Relaxed point defects in Ca2Al2Sn2O9 (Pbcn)

Each is one defect in a periodic cell, named by the atoms that it adds and removes. Nearby atoms may have rearranged, and its site needn't be the most stable one. Unless it was free, the lattice is the bulk crystal's, which may come from another functional.

Sn in place of one Al atom (Al15Ca16O72Sn17, charge -1), loosely relaxed in r2SCAN:
120
Lattice="8.9948 -5.5003 0 8.9948 5.5003 0 0 0 14.9142" pbc="T T T"
Al 10.407 -1.707 0.423
Al 3.102 1.049 0.421
Al 12.086 1.05 0.415
Al 10.416 3.791 0.425
O 2.475 -0.448 1.041
O 11.446 -0.437 1.046
O 11.054 -3.191 1.058
O 8.854 -1.259 1.058
O 4.65 1.501 1.072
O 13.626 1.483 1.099
O 11.048 2.307 1.068
O 8.862 4.233 1.069
O 7.533 -3.803 1.349
O 5.957 -1.064 1.316
O 7.539 1.694 1.327
O 14.963 -1.066 1.352
Ca 9.598 -4.752 2.129
Ca 12.927 -1.965 2.122
Ca 9.598 0.754 2.142
Ca 3.904 -2 2.179
Sn 5.924 0.739 2.437
Sn 7.6 -2.013 2.45
Sn 14.905 0.737 2.469
Sn 7.618 3.481 2.468
O 6.015 -2.944 3.391
O 7.515 -0.193 3.355
O 16.512 -0.195 3.374
O 6.045 2.539 3.394
O 9.026 -2.9 3.637
O 4.561 -0.19 3.669
O 13.534 -0.155 3.726
O 9.019 2.58 3.691
O 1.579 -0.288 3.909
O 12.127 -2.899 3.963
O 10.563 -0.195 3.988
O 12.022 2.527 4.047
Sn 10.459 -2.025 4.871
Sn 3.164 0.727 4.858
Sn 10.42 3.48 4.946
Sn 12.121 0.721 4.975
Ca 8.406 -4.725 5.238
Ca 8.4 0.754 5.248
Ca 5.135 -1.997 5.311
Ca 14.119 -2.011 5.288
O 10.589 -3.864 5.777
O 3.06 -1.053 6.039
O 12.051 -1.068 6.104
O 10.447 1.683 6.068
O 9.157 -1.218 6.211
O 4.446 1.434 6.268
O 9.143 4.255 6.313
O 6.923 -3.197 6.361
O 6.629 -0.474 6.426
O 15.568 -0.436 6.403
O 13.367 1.476 6.363
O 7.003 2.313 6.415
Al 7.695 -1.774 7.035
Al 5.961 1.023 7.01
Al 14.91 1.04 7.051
Al 7.62 3.815 7.061
Sn 9.908 -3.676 7.827
Al 3.067 -0.998 7.806
Al 10.407 1.69 7.838
Al 12.105 -1.029 7.886
O 11.079 3.175 8.431
O 13.672 -1.494 8.493
O 4.605 -1.448 8.508
O 2.385 0.452 8.483
O 11.459 0.462 8.501
O 8.882 1.278 8.58
O 11.11 -2.225 8.693
O 7.524 -1.758 8.838
O 5.95 1.062 8.785
O 14.915 1.056 8.827
O 7.56 3.807 8.851
O 8.777 -4.65 9.254
Ca 3.84 1.974 9.582
Ca 12.872 2.024 9.586
Ca 9.568 -0.736 9.656
Ca 9.773 4.51 9.757
Sn 5.872 -0.724 9.894
Sn 7.557 2.013 9.927
Sn 14.838 -0.736 9.95
Sn 7.483 -3.507 10.136
O 7.463 0.193 10.848
O 5.944 2.924 10.835
O 5.883 -2.504 10.885
O 13.337 0.13 11.129
O 4.466 0.144 11.167
O 16.094 0.27 11.191
O 8.931 -2.567 11.301
O 8.926 2.861 11.25
O 11.97 -2.601 11.541
O 11.891 2.959 11.458
O 1.476 0.158 11.59
O 10.43 0.175 11.555
Sn 3.102 -0.759 12.444
Sn 12.046 -0.767 12.434
Sn 10.368 -3.508 12.455
Sn 10.369 1.997 12.461
Ca 14.106 1.889 12.717
Ca 5.068 1.985 12.714
Ca 8.384 -0.753 12.756
Ca 8.367 4.735 12.779
O 10.445 -1.712 13.573
O 3.054 1.031 13.57
O 12.024 1.047 13.555
O 10.451 3.775 13.575
O 6.949 -2.337 13.827
O 4.362 -1.562 13.787
O 13.341 -1.49 13.816
O 6.517 0.419 13.832
O 6.921 3.168 13.838
O 9.133 -4.265 13.864
O 15.522 0.426 13.923
O 9.118 1.244 13.852
Al 7.581 -3.807 14.5
Al 5.896 -1.084 14.458
Al 14.886 -1.073 14.498
Al 7.558 1.683 14.475

Al in place of one Sn atom (Al33Ca32O144Sn31, charge -1), relaxed in r2SCAN:
240
Lattice="8.9948 -11.0006 0 8.9948 11.0006 0 0 0 14.9142" pbc="T T T"
Al 10.399 -7.232 0.377
Al 12.071 -4.465 0.412
Al 1.412 -1.688 0.435
Al 10.405 -1.703 0.426
Al 3.071 1.064 0.416
Al 12.077 1.053 0.425
Al 10.403 3.807 0.426
Al 12.075 6.56 0.427
O 11.425 -5.95 1.046
O 8.858 -6.762 1.068
O 4.621 -3.996 1.107
O 13.614 -4.016 1.095
O 11.041 -3.191 1.064
O 8.864 -1.251 1.1
O 2.451 -0.429 1.082
O 11.445 -0.436 1.068
O 4.62 1.5 1.108
O 13.619 1.501 1.094
O 2.04 2.316 1.102
O 11.036 2.317 1.068
O 8.865 4.251 1.109
O 11.444 5.07 1.069
O 11.034 7.82 1.075
O 8.864 9.759 1.108
O 5.946 -6.542 1.347
O 7.53 -3.797 1.344
O 5.95 -1.047 1.348
O 14.955 -1.047 1.337
O 16.547 1.704 1.328
O 7.537 7.208 1.347
O 7.536 1.704 1.35
O 5.958 4.453 1.356
Ca 9.601 -10.23 2.18
Ca 9.591 -4.757 2.15
Ca 3.893 -1.98 2.177
Ca 12.897 -1.992 2.162
Ca 9.591 0.763 2.175
Ca 3.877 3.516 2.162
Ca 12.892 3.514 2.173
Ca 9.592 6.265 2.177
Sn 7.602 -7.512 2.454
Sn 5.895 -4.759 2.473
Sn 7.593 -2.008 2.471
Sn 5.888 0.744 2.474
Sn 14.898 0.745 2.455
Sn 7.594 3.492 2.479
Sn 5.893 6.243 2.472
Sn 7.596 8.995 2.473
O 7.495 -5.693 3.386
O 6.001 -2.94 3.401
O 14.991 -2.935 3.392
O 7.488 -0.188 3.396
O 16.482 -0.186 3.397
O 6.004 2.56 3.404
O 14.999 2.563 3.383
O 7.491 5.316 3.4
O 8.99 -8.393 3.73
O 8.994 -2.896 3.725
O 4.498 -0.148 3.736
O 13.496 -0.141 3.721
O 8.994 2.606 3.735
O 4.495 5.357 3.728
O 13.493 5.355 3.734
O 8.992 8.104 3.732
O 10.497 -5.686 4.058
O 2.993 -2.941 4.067
O 11.988 -2.933 4.061
O 1.503 -0.19 4.065
O 10.498 -0.184 4.065
O 2.995 2.564 4.068
O 11.989 2.565 4.067
O 10.498 5.312 4.07
Sn 10.39 -7.507 4.983
Sn 12.093 -4.755 4.982
Sn 10.389 -2.008 4.983
Sn 3.097 0.741 4.986
Sn 12.101 0.742 4.984
Sn 10.392 3.491 4.992
Sn 12.096 6.24 4.991
Sn 10.391 8.991 4.987
Ca 8.387 -10.233 5.288
Ca 8.391 -4.738 5.28
Ca 5.1 -1.984 5.292
Ca 14.098 -1.979 5.287
Ca 8.385 0.767 5.29
Ca 5.096 3.514 5.286
Ca 14.103 3.511 5.284
Ca 8.39 6.266 5.293
O 12.035 -6.545 6.107
O 10.448 -3.798 6.111
O 3.039 -1.051 6.113
O 12.035 -1.048 6.111
O 1.452 1.7 6.108
O 10.452 1.701 6.115
O 12.038 4.45 6.117
O 10.451 7.201 6.117
O 9.123 -6.749 6.356
O 6.544 -5.934 6.402
O 4.369 -4.003 6.363
O 13.363 -3.996 6.354
O 6.95 -3.182 6.397
O 9.122 -1.248 6.358
O 6.539 -0.429 6.405
O 15.539 -0.429 6.403
O 4.364 1.499 6.354
O 13.367 1.498 6.361
O 6.944 2.319 6.403
O 15.944 2.322 6.396
O 9.121 4.248 6.366
O 6.54 5.071 6.396
O 6.951 7.822 6.403
O 9.124 9.751 6.353
Al 5.911 -4.445 7.045
Al 7.582 -1.694 7.043
Al 16.583 -1.689 7.047
Al 5.898 1.059 7.049
Al 7.577 3.807 7.045
Al 5.906 6.559 7.041
Al 7.588 -7.196 7.05
Al 14.909 1.06 7.053
Al 12.083 -6.557 7.883
Al 10.402 -3.809 7.889
Al 3.081 -1.052 7.888
Al 12.08 -1.053 7.887
Al 1.404 1.695 7.884
Al 10.403 1.701 7.892
Al 12.083 4.452 7.893
Al 10.4 7.204 7.893
O 11.033 -7.814 8.512
O 11.453 -5.066 8.522
O 2.037 -2.308 8.534
O 11.035 -2.315 8.524
O 2.451 0.437 8.525
O 11.445 0.437 8.529
O 11.039 3.19 8.53
O 11.446 5.941 8.529
O 8.856 -9.745 8.559
O 8.862 -4.254 8.565
O 4.627 -1.498 8.557
O 13.624 -1.494 8.56
O 8.858 1.261 8.564
O 4.627 3.994 8.563
O 13.626 4.008 8.568
O 8.857 6.753 8.563
O 7.544 -7.199 8.822
O 5.952 -4.448 8.818
O 7.538 -1.701 8.814
O 16.544 -1.692 8.818
O 5.941 1.057 8.821
O 14.951 1.06 8.823
O 7.531 3.805 8.818
O 5.947 6.55 8.813
Ca 12.888 -3.516 9.644
Ca 9.59 -0.76 9.64
Ca 12.903 1.99 9.642
Ca 9.59 4.742 9.64
Ca 9.609 -6.294 9.663
Ca 3.889 -3.499 9.653
Ca 0.626 -0.721 9.7
Ca 3.837 1.991 9.703
Sn 5.903 -6.241 9.947
Sn 7.601 -3.493 9.946
Sn 5.883 -0.734 9.945
Sn 14.895 -0.728 9.936
Sn 7.582 2.014 9.943
Sn 7.596 7.522 9.945
Sn 7.656 -8.974 9.998
Sn 5.875 4.763 9.951
O 14.977 -2.561 10.847
O 7.494 -5.312 10.869
O 6 -2.559 10.856
O 7.496 0.187 10.854
O 16.483 0.186 10.861
O 5.994 2.944 10.874
O 15.006 2.943 10.872
O 7.482 5.698 10.861
O 9.061 -8.139 11.229
O 13.462 -5.378 11.198
O 4.492 -5.344 11.189
O 8.996 -2.599 11.195
O 4.498 0.157 11.188
O 13.491 0.154 11.193
O 8.991 2.902 11.19
O 8.993 8.414 11.192
O 10.485 -5.304 11.516
O 11.987 -2.556 11.524
O 2.971 -2.502 11.525
O 10.497 0.195 11.524
O 11.983 2.951 11.522
O 10.497 5.71 11.521
O 1.483 0.335 11.57
O 2.899 2.871 11.57
Al 10.369 -8.963 12.431
Sn 12.04 -6.315 12.446
Sn 10.396 -3.501 12.447
Sn 12.096 -0.739 12.442
Sn 10.389 2.016 12.442
Sn 12.089 4.774 12.441
Sn 10.389 7.54 12.445
Sn 3.047 -0.649 12.451
Ca 8.427 -6.329 12.742
Ca 5.074 -3.472 12.746
Ca 14.082 -3.527 12.743
Ca 8.389 -0.761 12.749
Ca 8.391 4.749 12.745
Ca 17.46 -0.644 12.755
Ca 5.038 2.001 12.765
Ca 14.104 1.992 12.762
O 10.454 -7.269 13.531
O 12.022 -4.465 13.556
O 1.442 -1.685 13.582
O 10.455 -1.698 13.568
O 3.023 1.087 13.581
O 12.031 1.055 13.567
O 10.445 3.807 13.568
O 12.032 6.566 13.568
O 9.176 -9.61 13.715
O 6.515 -5.047 13.842
O 9.119 -4.247 13.822
O 15.97 -2.297 13.833
O 4.342 -1.467 13.806
O 13.38 -1.478 13.813
O 6.536 0.447 13.849
O 9.124 1.26 13.821
O 4.363 4.022 13.838
O 13.34 4.012 13.828
O 9.139 6.753 13.824
O 6.924 -7.799 13.851
O 6.935 -2.303 13.854
O 15.582 0.459 13.854
O 6.953 3.201 13.855
O 6.549 5.949 13.856
Al 7.653 -9.264 14.453
Al 5.894 -6.535 14.484
Al 7.571 -3.801 14.478
Al 5.885 -1.037 14.484
Al 14.936 -1.035 14.47
Al 7.576 1.707 14.487
Al 5.907 4.461 14.493
Al 7.594 7.217 14.483
